Relaxed surfaces of InAl4As5 (I-4)

Miller indices refer to the conventional cell with roughly a = 9.1 Å, c = 5.7 Å. A slab's termination, or an adsorbate's site, needn't be the most stable one. Unless it was free, the lattice is the bulk crystal's, which may come from another functional.

A (130) slab (32 Al, 40 As and 8 In atoms), relaxed in r2SCAN+rVV10:
80
Lattice="5.7453 0 0 0 28.6916 0 0 0 25.8166" pbc="T T F"
As 1.242 2.296 7.61
As 4.589 16.84 7.616
As 0.606 26.573 7.701
As 1.437 6.338 7.899
As 4.719 20.784 8.004
Al 0.032 0.25 8.195
Al 3.802 14.611 8.325
Al 0.17 4.328 8.44
As 1.458 10.877 8.509
Al 3.445 18.749 8.517
In 0.285 8.559 8.748
In 3.452 22.861 8.891
Al 5.64 12.754 9.12
As 4.519 25.365 9.052
As 1.552 14.614 9.345
Al 2.51 26.835 9.361
As 3.811 0.225 9.546
Al 0.217 16.661 9.629
Al 2.537 2.281 9.703
As 4.047 4.218 9.992
Al 2.662 6.264 10.035
As 1.58 18.667 10.073
Al 0.113 20.669 10.205
As 3.994 8.337 10.405
Al 2.687 10.462 10.629
As 1.42 22.761 10.632
As 4.368 12.208 11.178
Al 5.712 24.743 11.153
As 1.403 26.631 11.503
In 2.95 14.364 11.566
As 4.597 16.448 11.733
In 5.441 28.64 11.665
As 1.237 2.086 11.793
Al 5.473 4.009 12.012
As 1.138 6.04 11.991
Al 3.043 18.343 12.051
As 4.313 20.454 12.152
Al 5.584 8.103 12.305
Al 2.862 22.426 12.64
As 1.37 10.035 12.72
As 4.243 24.395 13.096
Al 5.735 12.003 13.176
Al 2.711 26.327 13.512
As 1.44 13.976 13.664
Al 2.6 1.729 13.805
Al 0.171 16.087 13.765
As 4.011 28.39 13.826
As 4.109 3.652 14.024
As 1.725 17.982 14.084
In 2.569 5.789 14.152
As 4.276 7.799 14.313
In 0.078 20.066 14.25
As 1.495 22.222 14.638
Al 2.839 9.687 14.664
As 4.293 11.669 15.184
Al 5.56 23.968 15.188
As 1.122 26.093 15.412
Al 2.986 13.761 15.611
As 4.453 15.763 15.744
As 1.175 1.52 15.824
Al 5.534 28.166 15.782
Al 5.409 3.457 16.113
Al 3.09 17.769 16.188
As 0.938 5.513 16.271
Al 5.382 7.595 16.456
As 4.424 19.815 16.472
Al 2.767 21.676 16.696
As 1.647 9.064 16.765
In 0.58 11.569 16.926
In 3.157 25.871 17.069
Al 0.573 15.681 17.299
As 4.33 23.552 17.307
Al 3.043 1.411 17.377
Al 0.929 19.819 17.492
Al 2.905 5.488 17.621
As 1.846 13.646 17.813
As 4.31 28.092 17.917
As 3.479 7.857 18.115
As 4.115 3.442 18.207
As 1.716 17.59 18.2
